Relaxed structures from a DFT study of interstitial Li in HfZrO4 (P-1)

They can include metastable forms and reference structures, such as a clean host or a free molecule. Learned potentials proposed many of the starting structures, and made any amorphous part.

A periodic cell (Hf12LiO48Zr12, charge +1), relaxed in r2SCAN:
73
Lattice="-6.0065 5.1987 -5.2178 -6.0416 -5.2094 -5.2139 -3.3502 0.0228 10.493" pbc="T T T"
O -8.534 -0.881 -7.025
Zr -10.256 0.208 -6.714
Hf -7.379 -2.394 -6.327
Hf -7.203 2.844 -6.157
O -9.025 1.77 -6.068
O -10.902 -1.285 -5.304
O -6.304 -3.947 -5.135
O -11.356 1.275 -5.096
O -6.218 1.279 -5.081
O -8.097 -1.754 -4.413
O -8.067 3.467 -4.37
Hf -9.822 -2.823 -4.109
Hf -9.81 2.397 -4.125
Zr -12.027 -0.224 -3.674
Zr -6.92 -0.226 -3.683
O -8.638 0.881 -3.427
O -10.444 -1.358 -2.696
O -5.319 -1.378 -2.731
O -5.29 3.835 -2.688
O -5.839 -3.852 -2.497
O -5.786 1.338 -2.475
O -10.94 1.368 -2.468
O -2.484 -0.982 -1.823
O -7.623 -0.868 -1.776
O -12.741 -0.856 -1.742
O -7.601 4.332 -1.748
Zr -14.472 0.235 -1.49
Zr -9.36 0.231 -1.493
Zr -4.21 0.192 -1.508
Hf -6.46 -2.385 -1.069
Hf -6.429 2.803 -1.058
O -8.178 -3.452 -0.78
O -8.167 1.749 -0.775
O -3.034 1.719 -0.807
O -10.013 -1.273 -0.085
O -4.878 -1.283 -0.098
O -5.351 1.271 0.137
O -10.493 1.285 0.152
O -7.2 -1.73 0.834
O -7.177 3.456 0.842
O -12.318 -1.749 0.866
Hf -8.92 -2.802 1.114
Hf -8.905 2.41 1.116
Zr -11.136 -0.24 1.54
Zr -6.017 -0.212 1.55
Zr -0.871 -0.206 1.571
O -7.754 -4.32 1.816
O -12.9 0.912 1.828
O -7.777 0.879 1.838
O -2.61 0.877 1.817
O -4.436 -1.351 2.519
O -9.567 -1.331 2.53
Li -12.002 2.38 2.465
O -9.505 3.876 2.567
O -4.922 1.365 2.749
O -10.072 -3.83 2.754
O -10.135 1.433 2.772
O -6.737 -0.846 3.494
Zr -8.466 0.246 3.74
Zr -3.331 0.232 3.729
Hf -5.571 -2.381 4.169
Hf -5.542 2.82 4.157
O -7.315 -3.42 4.436
O -7.279 1.768 4.463
O -9.148 -1.26 5.14
O -4.008 -1.267 5.152
O -9.044 3.971 5.222
O -4.455 1.295 5.359
O -6.314 -1.784 6.122
Hf -8.16 -2.793 6.283
Hf -7.982 2.394 6.398
Zr -5.087 -0.189 6.781
O -6.824 0.87 7.072

A periodic cell (Hf12LiO48Zr12, charge -1), relaxed in r2SCAN:
73
Lattice="-6.0065 5.1987 -5.2178 -6.0416 -5.2094 -5.2139 -3.3502 0.0228 10.493" pbc="T T T"
O -8.536 -0.919 -7.032
Zr -10.266 0.229 -6.752
Hf -7.369 -2.418 -6.32
Hf -7.287 2.814 -6.278
O -9.037 1.707 -6.015
O -10.919 -1.282 -5.326
O -6.318 -3.951 -5.133
O -11.391 1.281 -5.109
O -6.269 1.269 -5.111
O -8.134 -1.743 -4.415
O -8.111 3.469 -4.411
Hf -9.842 -2.823 -4.125
Hf -9.825 2.39 -4.141
Zr -12.045 -0.222 -3.677
Zr -6.936 -0.226 -3.702
O -8.664 0.881 -3.414
O -5.357 -1.38 -2.726
O -10.453 -1.349 -2.708
O -5.311 3.825 -2.711
O -5.871 -3.861 -2.507
O -5.844 1.343 -2.501
O -10.964 1.383 -2.483
O -7.665 -0.875 -1.788
O -2.486 -0.904 -1.797
O -12.74 -0.838 -1.766
O -7.641 4.312 -1.792
Zr -14.533 0.237 -1.509
Zr -9.391 0.244 -1.493
Zr -4.237 0.209 -1.542
Hf -6.489 -2.384 -1.082
Hf -6.447 2.816 -1.087
O -8.181 -3.482 -0.792
O -8.172 1.733 -0.794
O -3.038 1.707 -0.789
O -10.013 -1.271 -0.087
O -4.904 -1.283 -0.119
O -5.379 1.286 0.112
O -10.55 1.325 0.175
O -12.391 -1.731 0.815
O -7.238 -1.722 0.799
O -7.212 3.507 0.787
Hf -8.96 -2.825 1.108
Hf -8.919 2.43 1.1
Zr -6.048 -0.21 1.523
Zr -0.899 -0.24 1.528
Zr -11.091 -0.335 1.588
Li -11.561 2.143 1.683
O -7.783 -4.317 1.809
O -12.911 0.899 1.83
O -7.807 0.886 1.795
O -2.629 0.883 1.804
O -4.456 -1.339 2.49
O -9.464 -1.394 2.591
O -9.384 3.862 2.609
O -10.167 -3.833 2.71
O -10.219 1.363 2.701
O -4.948 1.377 2.721
O -6.758 -0.823 3.431
Zr -3.368 0.24 3.713
Zr -8.547 0.274 3.686
Hf -5.631 -2.343 4.117
Hf -5.586 2.826 4.161
O -7.319 -3.435 4.436
O -7.26 1.737 4.465
O -4.028 -1.265 5.111
O -9.181 -1.264 5.156
O -9.112 3.948 5.188
O -4.468 1.293 5.339
O -6.422 -1.721 6.018
Hf -8.152 -2.795 6.301
Hf -8.014 2.374 6.343
Zr -5.075 -0.248 6.817
O -6.878 0.856 7.063

A periodic cell (Hf12LiO48Zr12, atomic moments summing to 0.8 μB), relaxed in r2SCAN:
73
Lattice="-6.0065 5.1987 -5.2178 -6.0416 -5.2094 -5.2139 -3.3502 0.0228 10.493" pbc="T T T"
O -8.503 -0.838 -6.972
Zr -10.263 0.22 -6.711
Hf -7.362 -2.385 -6.277
Hf -7.345 2.826 -6.278
O -9.081 1.771 -6.039
O -10.934 -1.257 -5.293
O -6.341 -3.902 -5.11
O -11.396 1.291 -5.075
O -6.261 1.298 -5.086
O -8.128 -1.722 -4.378
O -8.086 3.459 -4.394
Hf -9.849 -2.8 -4.109
Hf -9.83 2.41 -4.113
Zr -6.933 -0.208 -3.673
Zr -12.071 -0.192 -3.636
O -8.668 0.893 -3.402
O -10.484 -1.338 -2.673
O -5.348 -1.347 -2.697
O -5.308 3.856 -2.699
O -5.827 -3.838 -2.485
O -10.974 1.379 -2.452
O -5.843 1.376 -2.467
O -7.65 -0.851 -1.76
O -2.475 -0.826 -1.763
O -7.626 4.349 -1.77
O -12.795 -0.798 -1.683
Zr -9.378 0.248 -1.48
Zr -4.237 0.238 -1.5
Hf -6.476 -2.372 -1.062
Hf -6.463 2.84 -1.051
O -8.203 -3.436 -0.801
O -8.184 1.764 -0.772
O -3.071 1.779 -0.8
O -4.9 -1.259 -0.092
O -10.027 -1.252 -0.048
O -5.381 1.297 0.136
Li -13.157 -0.167 0.182
O -10.497 1.285 0.18
O -7.226 -1.722 0.832
O -12.352 -1.689 0.873
O -7.215 3.491 0.853
Hf -8.969 -2.774 1.081
Hf -8.926 2.411 1.123
Zr -6.035 -0.202 1.543
Zr -0.906 -0.199 1.527
Zr -11.04 -0.195 1.657
O -7.82 -4.297 1.791
O -12.907 0.824 1.799
O -7.771 0.889 1.843
O -2.646 0.884 1.8
O -4.451 -1.335 2.514
O -9.57 3.817 2.548
O -9.516 -1.322 2.576
O -10.259 -3.73 2.668
O -4.953 1.385 2.738
O -10.062 1.364 2.808
O -6.741 -0.85 3.484
Zr -8.7 -4.907 3.586
Zr -3.368 0.237 3.722
Zr -8.45 0.252 3.787
Hf -5.617 -2.386 4.2
Hf -5.569 2.846 4.161
O -7.307 -3.505 4.505
O -7.289 1.791 4.468
O -4.024 -1.263 5.136
O -9.14 -1.242 5.191
O -9.083 4 5.185
O -4.49 1.308 5.315
O -6.357 -1.74 6.092
Hf -8.075 -2.775 6.358
Hf -8.048 2.398 6.385
Zr -5.138 -0.191 6.772
O -6.922 0.866 7.047

A periodic cell (Hf12LiO48Zr12, charge +1), relaxed in r2SCAN:
73
Lattice="-6.0065 5.1987 -5.2178 -6.0416 -5.2094 -5.2139 -3.3502 0.0228 10.493" pbc="T T T"
O -8.54 -0.892 -7.039
Zr -10.276 0.197 -6.787
Hf -7.366 -2.395 -6.321
Hf -7.342 2.798 -6.314
O -9.076 1.715 -6.063
O -10.886 -1.276 -5.306
O -11.448 1.241 -5.162
O -6.289 -3.935 -5.124
O -6.268 1.274 -5.118
O -8.117 -1.722 -4.415
O -8.133 3.435 -4.383
Hf -9.924 2.344 -4.272
Hf -9.814 -2.817 -4.112
Zr -12.072 -0.23 -3.673
Zr -6.934 -0.202 -3.708
O -8.657 0.969 -3.388
O -10.465 -1.357 -2.695
O -5.359 -1.349 -2.744
O -5.319 3.841 -2.72
O -5.858 -3.845 -2.525
O -10.988 1.344 -2.506
O -5.817 1.364 -2.488
Li -8.668 2.907 -2.228
O -12.784 -0.871 -1.757
O -7.667 -0.854 -1.79
O -2.507 -0.891 -1.8
O -7.619 4.307 -1.762
Zr -14.52 0.225 -1.483
Zr -9.407 0.193 -1.505
Zr -4.225 0.216 -1.534
Hf -6.502 -2.377 -1.116
Hf -6.346 2.804 -1.023
O -8.216 -3.433 -0.8
O -3.048 1.745 -0.805
O -8.184 1.793 -0.832
O -10.047 -1.281 -0.08
O -4.921 -1.287 -0.136
O -10.491 1.281 0.123
O -5.348 1.272 0.13
O -7.21 -1.756 0.82
O -12.368 -1.736 0.838
O -7.168 3.431 0.842
Hf -8.95 -2.804 1.123
Hf -8.932 2.39 1.109
Zr -11.167 -0.217 1.547
Zr -6.029 -0.231 1.536
Zr -0.901 -0.22 1.498
O -7.798 -4.34 1.801
O -12.902 0.883 1.807
O -7.761 0.859 1.783
O -2.618 0.883 1.81
O -4.368 -1.411 2.505
O -9.574 -1.348 2.527
O -9.563 3.846 2.523
O -4.937 1.355 2.745
O -10.093 -3.835 2.761
O -10.061 1.364 2.754
O -6.723 -0.86 3.44
Zr -8.482 0.225 3.727
Zr -3.363 0.284 3.739
Hf -5.602 -2.396 4.159
Hf -5.583 2.823 4.161
O -7.325 -3.442 4.431
O -7.298 1.746 4.443
O -9.145 -1.258 5.138
O -3.998 -1.272 5.111
O -9.146 3.938 5.152
O -4.483 1.292 5.362
O -6.33 -1.735 6.052
Hf -8.071 -2.792 6.336
Hf -8.037 2.397 6.344
Zr -5.137 -0.217 6.764
O -6.867 0.886 7.05

A periodic cell (Hf12LiO48Zr12, charge +1), relaxed in r2SCAN:
73
Lattice="-6.0065 5.1987 -5.2178 -6.0416 -5.2094 -5.2139 -3.3502 0.0228 10.493" pbc="T T T"
O -8.542 -0.888 -7.035
Zr -10.246 0.241 -6.713
Hf -7.377 -2.384 -6.309
Hf -7.274 2.858 -6.175
O -9.023 1.748 -6.006
O -10.904 -1.261 -5.309
O -6.3 -3.918 -5.114
O -11.37 1.299 -5.085
O -6.238 1.298 -5.077
O -8.115 -1.722 -4.415
O -8.095 3.502 -4.374
Hf -9.83 -2.803 -4.107
Hf -9.821 2.411 -4.108
Zr -12.028 -0.2 -3.669
Zr -6.935 -0.205 -3.681
O -8.645 0.91 -3.393
O -10.457 -1.337 -2.694
O -5.347 -1.346 -2.724
O -5.297 3.862 -2.695
O -5.831 -3.832 -2.49
O -10.95 1.382 -2.452
O -5.8 1.364 -2.472
O -2.513 -0.961 -1.838
O -7.648 -0.859 -1.772
O -7.615 4.342 -1.756
O -12.763 -0.851 -1.748
Zr -14.484 0.249 -1.475
Zr -4.22 0.216 -1.508
Zr -9.366 0.255 -1.477
Hf -6.466 -2.362 -1.066
Hf -6.427 2.833 -1.064
O -8.174 -3.447 -0.766
O -3.03 1.725 -0.79
O -8.171 1.766 -0.764
O -10.025 -1.255 -0.084
O -4.889 -1.263 -0.098
O -5.359 1.298 0.14
O -10.521 1.325 0.204
O -7.212 -1.704 0.829
O -7.179 3.492 0.835
O -12.344 -1.733 0.851
Hf -8.914 -2.791 1.117
Hf -8.88 2.43 1.12
Zr -11.138 -0.276 1.544
Zr -6.02 -0.191 1.548
Zr -0.88 -0.187 1.566
O -7.756 -4.295 1.836
O -12.87 0.949 1.841
O -7.769 0.906 1.844
O -2.611 0.912 1.829
Li -11.671 2.294 2.056
O -9.566 -1.33 2.536
O -4.448 -1.328 2.521
O -9.539 3.887 2.553
O -10.08 -3.819 2.764
O -10.114 1.43 2.787
O -4.931 1.381 2.753
O -6.756 -0.839 3.476
Zr -8.479 0.265 3.748
Zr -3.337 0.251 3.734
Hf -5.587 -2.35 4.158
Hf -5.558 2.838 4.152
O -7.317 -3.416 4.457
O -7.288 1.775 4.467
O -4.021 -1.242 5.148
O -9.153 -1.241 5.151
O -9.082 3.984 5.21
O -4.459 1.325 5.361
O -6.343 -1.716 6.082
Hf -8.144 -2.767 6.317
Hf -8.015 2.413 6.389
Zr -5.098 -0.144 6.78
O -6.839 0.908 7.078

A periodic cell (Hf12LiO48Zr12, charge +1), relaxed in r2SCAN:
73
Lattice="-6.0065 5.1987 -5.2178 -6.0416 -5.2094 -5.2139 -3.3502 0.0228 10.493" pbc="T T T"
O -8.514 -0.846 -7.024
Zr -10.234 0.253 -6.757
Hf -7.353 -2.372 -6.339
Hf -7.345 2.845 -6.335
O -9.081 1.79 -6.045
O -10.872 -1.218 -5.279
O -6.258 -3.89 -5.133
O -11.416 1.306 -5.12
O -6.27 1.316 -5.092
O -8.096 -1.734 -4.428
O -8.097 3.471 -4.405
Hf -9.914 2.432 -4.184
Hf -9.805 -2.797 -4.101
Zr -6.895 -0.265 -3.736
Zr -12.033 -0.174 -3.649
O -8.637 0.94 -3.444
Li -7.499 2.318 -3.126
O -10.447 -1.327 -2.695
O -5.325 -1.328 -2.744
O -5.289 3.886 -2.72
O -5.834 -3.821 -2.513
O -10.945 1.391 -2.493
O -5.877 1.432 -2.495
O -7.65 -0.862 -1.823
O -12.764 -0.844 -1.754
O -2.509 -0.833 -1.799
O -7.624 4.256 -1.839
Zr -14.492 0.262 -1.487
Zr -9.355 0.262 -1.499
Zr -4.235 0.265 -1.533
Hf -6.488 -2.359 -1.1
Hf -6.362 2.886 -0.956
O -8.18 -3.463 -0.791
O -8.129 1.78 -0.809
O -3.045 1.777 -0.814
O -10.012 -1.239 -0.095
O -4.911 -1.24 -0.129
O -10.475 1.321 0.128
O -5.342 1.323 0.137
O -12.329 -1.701 0.839
O -7.221 -1.698 0.797
O -7.198 3.526 0.838
Hf -8.937 -2.78 1.108
Hf -8.925 2.435 1.1
Zr -11.136 -0.179 1.544
Zr -6.04 -0.182 1.534
Zr -0.851 -0.149 1.504
O -7.757 -4.273 1.829
O -12.87 0.923 1.828
O -7.75 0.934 1.816
O -2.591 0.903 1.796
O -9.561 -1.316 2.52
O -4.45 -1.326 2.487
O -9.559 3.892 2.516
O -4.904 1.384 2.743
O -10.08 -3.807 2.751
O -10.057 1.406 2.757
O -6.751 -0.834 3.443
Zr -3.328 0.237 3.706
Zr -8.473 0.277 3.733
Hf -5.574 -2.34 4.148
Hf -5.536 2.852 4.151
O -7.282 -3.424 4.447
O -7.276 1.789 4.447
O -9.128 -1.236 5.13
O -3.996 -1.241 5.114
O -9.131 3.977 5.146
O -4.463 1.32 5.353
O -6.319 -1.685 6.046
Hf -8.024 -2.77 6.332
Hf -7.997 2.452 6.333
Zr -5.128 -0.168 6.761
O -6.88 0.924 7.056

A periodic cell (Hf12LiO48Zr12, charge +1), relaxed in r2SCAN:
73
Lattice="-6.0065 5.1987 -5.2178 -6.0416 -5.2094 -5.2139 -3.3502 0.0228 10.493" pbc="T T T"
O -8.543 -0.855 -7.003
Zr -10.263 0.247 -6.717
Hf -7.379 -2.367 -6.289
Hf -7.365 2.845 -6.29
O -9.085 1.771 -5.991
O -10.952 -1.25 -5.318
O -6.301 -3.896 -5.084
O -11.394 1.309 -5.062
O -6.296 1.3 -5.087
O -8.164 -1.704 -4.397
O -8.121 3.52 -4.395
Hf -9.823 2.435 -4.098
Zr -12.064 -0.195 -3.657
Zr -6.951 -0.201 -3.684
O -8.658 0.939 -3.367
O -10.443 -1.35 -2.695
O -5.363 -1.323 -2.693
O -5.343 3.884 -2.711
O -5.843 -3.813 -2.462
O -5.856 1.388 -2.483
O -10.983 1.405 -2.445
Li -8.98 -2.156 -1.754
O -2.534 -0.852 -1.788
O -7.657 4.36 -1.767
O -7.687 -0.883 -1.749
O -12.781 -0.836 -1.744
Zr -4.262 0.246 -1.523
Zr -9.408 0.362 -1.459
Zr -14.527 0.256 -1.45
Hf -6.474 2.861 -1.074
Hf -6.404 -2.367 -1.019
O -8.19 -3.433 -0.766
O -8.193 1.803 -0.75
O -3.063 1.763 -0.809
O -10.008 -1.29 -0.149
O -4.896 -1.24 -0.075
O -5.41 1.296 0.115
O -10.519 1.313 0.175
O -7.214 3.505 0.847
O -12.367 -1.71 0.865
O -7.227 -1.717 0.851
Hf -3.859 2.4 1.023
Hf -8.958 -2.79 1.161
Hf -8.946 2.441 1.156
Zr -0.922 -0.17 1.54
Zr -11.185 -0.186 1.57
Zr -6.064 -0.185 1.565
O -7.785 -4.295 1.844
O -7.782 0.921 1.846
O -12.901 0.918 1.859
O -2.64 0.978 1.854
O -9.597 -1.314 2.538
O -4.464 -1.31 2.543
O -9.573 3.896 2.557
O -10.094 -3.804 2.793
O -10.09 1.404 2.785
O -4.952 1.4 2.768
O -6.784 -0.832 3.479
Zr -3.391 0.214 3.746
Zr -8.525 0.263 3.762
Hf -5.63 -2.336 4.193
Hf -5.641 2.84 4.186
O -7.33 -3.424 4.482
O -7.334 1.779 4.478
O -4.041 -1.252 5.163
O -9.173 -1.236 5.176
O -9.142 3.974 5.173
O -4.478 1.313 5.382
O -6.364 -1.69 6.084
Hf -8.075 -2.771 6.377
Hf -8.079 2.436 6.376
Zr -5.162 -0.175 6.797
O -6.892 0.927 7.065

A periodic cell (Hf12LiO48Zr12, atomic moments summing to 0.8 μB), relaxed in r2SCAN:
73
Lattice="-6.0065 5.1987 -5.2178 -6.0416 -5.2094 -5.2139 -3.3502 0.0228 10.493" pbc="T T T"
O -8.512 -0.845 -6.999
Zr -10.243 0.23 -6.719
Hf -7.376 -2.388 -6.3
Hf -7.356 2.843 -6.326
O -9.099 1.787 -6.03
O -10.902 -1.247 -5.279
O -6.268 -3.904 -5.103
O -11.418 1.286 -5.084
O -6.305 1.338 -5.051
O -8.113 -1.763 -4.407
O -8.113 3.468 -4.383
Hf -9.812 -2.81 -4.106
Hf -9.907 2.412 -4.136
Zr -6.852 -0.319 -3.671
Zr -12.042 -0.2 -3.639
O -8.656 0.908 -3.427
Li -7.339 2.158 -3.433
O -5.253 -1.399 -2.664
O -10.451 -1.343 -2.679
O -5.314 3.86 -2.719
O -5.843 -3.859 -2.476
O -10.962 1.376 -2.46
O -5.901 1.418 -2.482
O -7.626 -0.873 -1.768
O -2.488 -0.823 -1.77
O -7.622 4.295 -1.789
O -12.762 -0.853 -1.729
Zr -14.504 0.248 -1.459
Zr -9.351 0.246 -1.491
Zr -4.276 0.246 -1.52
Hf -6.473 -2.383 -1.058
Hf -6.403 2.855 -0.975
O -8.192 -3.461 -0.771
O -8.147 1.756 -0.771
O -3.052 1.768 -0.802
O -4.915 -1.259 -0.07
O -10.014 -1.25 -0.076
O -10.486 1.304 0.15
O -5.368 1.303 0.163
O -7.223 -1.725 0.847
O -12.315 -1.73 0.872
O -7.201 3.494 0.865
Hf -8.942 -2.794 1.131
Hf -8.928 2.414 1.124
Zr -0.876 -0.159 1.525
Zr -11.14 -0.189 1.565
Zr -6.043 -0.192 1.558
O -7.771 -4.304 1.845
O -12.894 0.879 1.841
O -7.769 0.905 1.847
O -2.622 0.877 1.817
O -9.571 -1.327 2.54
O -4.459 -1.338 2.53
O -9.548 3.87 2.541
O -10.082 -3.816 2.776
O -10.076 1.39 2.778
O -4.92 1.373 2.769
O -6.757 -0.838 3.48
Zr -3.337 0.23 3.739
Zr -8.489 0.26 3.774
Hf -5.587 -2.353 4.183
Hf -5.538 2.839 4.172
O -7.295 -3.436 4.462
O -7.285 1.786 4.462
O -4.002 -1.254 5.146
O -9.123 -1.252 5.152
O -9.134 3.97 5.171
O -4.472 1.305 5.377
O -6.321 -1.715 6.081
Hf -8.039 -2.79 6.365
Hf -7.983 2.433 6.351
Zr -5.137 -0.186 6.797
O -6.898 0.887 7.06

A periodic cell (Hf12LiO48Zr12, atomic moments summing to 0.8 μB), relaxed in r2SCAN:
73
Lattice="-6.0065 5.1987 -5.2178 -6.0416 -5.2094 -5.2139 -3.3502 0.0228 10.493" pbc="T T T"
O -8.539 -0.904 -6.998
Zr -10.252 0.194 -6.701
Hf -7.417 -2.443 -6.278
Hf -7.372 2.794 -6.318
O -9.093 1.733 -6.011
O -10.938 -1.297 -5.294
O -6.289 1.255 -5.163
O -6.283 -3.965 -5.085
O -11.412 1.265 -5.073
O -8.149 -1.798 -4.386
O -8.107 3.448 -4.38
Hf -9.87 -2.822 -4.127
Hf -9.85 2.319 -4.084
Zr -12.084 -0.245 -3.662
Zr -6.925 -0.247 -3.701
Zr -6.808 4.965 -3.625
O -8.716 0.8 -3.431
O -10.495 -1.378 -2.686
O -5.347 -1.438 -2.706
O -5.284 3.834 -2.701
O -6.004 1.425 -2.595
O -5.856 -3.889 -2.459
O -10.989 1.342 -2.455
O -12.797 -0.882 -1.748
O -7.615 -0.856 -1.741
O -2.542 -0.843 -1.734
Zr -4.434 0.255 -1.688
O -7.607 4.347 -1.744
Zr -14.527 0.218 -1.469
Zr -9.38 0.202 -1.487
Hf -6.471 2.796 -1.058
Hf -6.481 -2.406 -1.049
O -8.222 -3.451 -0.813
O -8.219 1.75 -0.791
O -3.068 1.659 -0.766
O -10.045 -1.292 -0.079
O -4.852 -1.248 -0.07
O -10.526 1.264 0.149
O -5.44 1.273 0.115
Li -3.075 -0.31 0.271
O -12.374 -1.753 0.843
O -7.215 -1.777 0.84
O -7.23 3.447 0.849
Hf -8.968 -2.82 1.116
Hf -8.956 2.378 1.116
Zr -6.06 -0.227 1.544
Zr -11.181 -0.235 1.554
O -7.811 -4.342 1.823
O -7.8 0.848 1.809
O -2.663 0.779 1.75
O -12.919 0.855 1.852
O -9.596 -1.366 2.526
O -4.445 -1.373 2.524
O -9.586 3.837 2.553
O -4.934 1.341 2.742
O -10.113 -3.85 2.778
O -10.103 1.353 2.752
O -6.764 -0.876 3.465
Zr -8.519 0.207 3.739
Zr -3.359 0.201 3.737
Hf -5.602 -2.389 4.179
Hf -5.581 2.806 4.164
O -7.311 1.746 4.42
O -7.322 -3.465 4.455
O -9.168 -1.293 5.148
O -4.031 -1.278 5.15
O -9.138 3.928 5.174
O -4.491 1.271 5.368
O -6.353 -1.742 6.082
Hf -8.077 2.404 6.306
Hf -8.066 -2.819 6.354
Zr -5.165 -0.214 6.808
O -6.921 0.881 7.007

A periodic cell (Hf12LiO48Zr12, charge -1), relaxed in r2SCAN:
73
Lattice="-6.0065 5.1987 -5.2178 -6.0416 -5.2094 -5.2139 -3.3502 0.0228 10.493" pbc="T T T"
O -8.494 -0.839 -6.988
Zr -10.233 0.223 -6.67
Hf -7.385 -2.411 -6.33
Hf -7.334 2.809 -6.285
O -9.05 1.733 -5.981
O -10.941 -1.274 -5.3
O -6.534 -3.852 -5.182
O -6.264 1.21 -5.088
O -11.369 1.281 -5.039
O -8.163 -1.723 -4.416
O -8.069 3.449 -4.397
Hf -9.85 -2.828 -4.116
Hf -9.779 2.387 -4.09
Zr -6.928 -0.288 -3.687
Zr -12.064 -0.212 -3.628
O -8.642 0.864 -3.377
O -5.194 3.849 -2.757
O -10.475 -1.361 -2.678
O -5.356 -1.397 -2.705
O -5.828 1.347 -2.474
O -5.814 -3.874 -2.44
O -10.945 1.35 -2.427
O -7.656 -0.912 -1.761
O -2.498 -0.876 -1.777
O -7.578 4.324 -1.777
O -12.784 -0.873 -1.706
Zr -9.36 0.215 -1.47
Zr -4.24 0.184 -1.498
Zr -14.579 0.241 -1.416
Hf -6.45 -2.403 -1.055
Hf -6.444 2.822 -1.062
O -8.169 -3.49 -0.761
O -8.155 1.734 -0.765
O -3.127 1.778 -0.845
O -10.026 -1.292 -0.058
O -4.886 -1.29 -0.082
O -5.385 1.261 0.143
O -10.466 1.27 0.174
O -7.218 -1.739 0.838
O -12.356 -1.749 0.888
O -7.191 3.46 0.852
Li -13.621 -0.448 1.01
Hf -8.936 -2.848 1.12
Hf -8.903 2.393 1.136
Zr -0.832 -0.18 1.498
Zr -11.051 -0.209 1.625
Zr -6.024 -0.23 1.551
O -7.751 0.866 1.841
O -2.629 0.913 1.82
O -7.766 -4.313 1.857
O -12.771 0.889 1.899
O -4.425 -1.355 2.528
O -9.567 3.834 2.543
O -9.516 -1.372 2.558
O -10.135 -3.837 2.714
O -10.017 1.349 2.803
O -4.941 1.361 2.759
O -6.718 -0.862 3.476
Zr -3.327 0.221 3.711
Zr -8.459 0.194 3.781
Hf -5.586 -2.392 4.204
Hf -5.569 2.822 4.184
O -7.329 -3.402 4.42
O -7.268 1.712 4.487
O -3.978 -1.283 5.14
O -9.153 -1.283 5.17
O -9.091 3.82 5.163
O -4.47 1.263 5.346
O -6.32 -1.776 6.086
Hf -8.105 -2.923 6.294
Hf -8.062 2.276 6.379
Zr -5.134 -0.253 6.765
O -6.891 0.803 7.05

A periodic cell (Hf12LiO48Zr12, charge -1, atomic moments summing to 1.5 μB), relaxed in r2SCAN:
73
Lattice="-6.0065 5.1987 -5.2178 -6.0416 -5.2094 -5.2139 -3.3502 0.0228 10.493" pbc="T T T"
O -8.525 -0.902 -7.026
Zr -10.253 0.222 -6.75
Hf -7.37 -2.414 -6.322
Hf -7.291 2.827 -6.251
O -9.046 1.726 -6.026
O -10.915 -1.278 -5.331
O -6.323 -3.946 -5.127
O -11.388 1.278 -5.112
O -6.275 1.271 -5.104
O -8.131 -1.749 -4.412
O -8.108 3.469 -4.399
Hf -9.844 -2.825 -4.129
Hf -9.831 2.39 -4.141
Zr -12.046 -0.219 -3.682
Zr -6.944 -0.223 -3.701
O -8.67 0.881 -3.414
O -10.458 -1.357 -2.718
O -5.363 -1.374 -2.731
O -5.308 3.832 -2.712
O -5.86 -3.856 -2.502
O -5.839 1.344 -2.492
O -10.975 1.375 -2.487
O -7.661 -0.867 -1.783
O -2.489 -0.918 -1.809
O -12.733 -0.833 -1.754
O -7.63 4.321 -1.784
Zr -14.518 0.219 -1.495
Zr -9.399 0.239 -1.485
Zr -4.23 0.204 -1.543
Hf -6.491 -2.382 -1.08
Hf -6.447 2.816 -1.083
O -8.186 -3.469 -0.799
O -3.047 1.718 -0.81
O -8.186 1.751 -0.797
O -10.018 -1.279 -0.103
O -4.906 -1.279 -0.123
O -5.377 1.281 0.109
O -10.568 1.328 0.171
O -12.366 -1.771 0.832
O -7.227 -1.739 0.814
O -7.191 3.476 0.81
Hf -8.955 -2.827 1.103
Hf -8.917 2.427 1.092
Zr -6.054 -0.207 1.523
Zr -0.894 -0.227 1.535
Zr -11.099 -0.325 1.567
Li -11.575 2.149 1.72
O -7.789 -4.338 1.799
O -12.91 0.899 1.814
O -7.812 0.875 1.796
O -2.63 0.881 1.801
O -4.457 -1.342 2.48
O -9.489 -1.397 2.57
O -9.42 3.85 2.589
O -10.11 -3.834 2.747
O -10.179 1.402 2.739
O -4.952 1.37 2.718
O -6.748 -0.818 3.443
Zr -8.538 0.248 3.705
Zr -3.368 0.234 3.717
Hf -5.624 -2.35 4.118
Hf -5.583 2.813 4.153
O -7.34 -3.424 4.419
O -7.301 1.764 4.435
O -4.022 -1.272 5.098
O -9.181 -1.265 5.158
O -9.11 3.952 5.197
O -4.473 1.298 5.325
O -6.405 -1.736 6.032
Hf -8.146 -2.793 6.3
Hf -8.014 2.377 6.347
Zr -5.081 -0.222 6.786
O -6.888 0.852 7.052
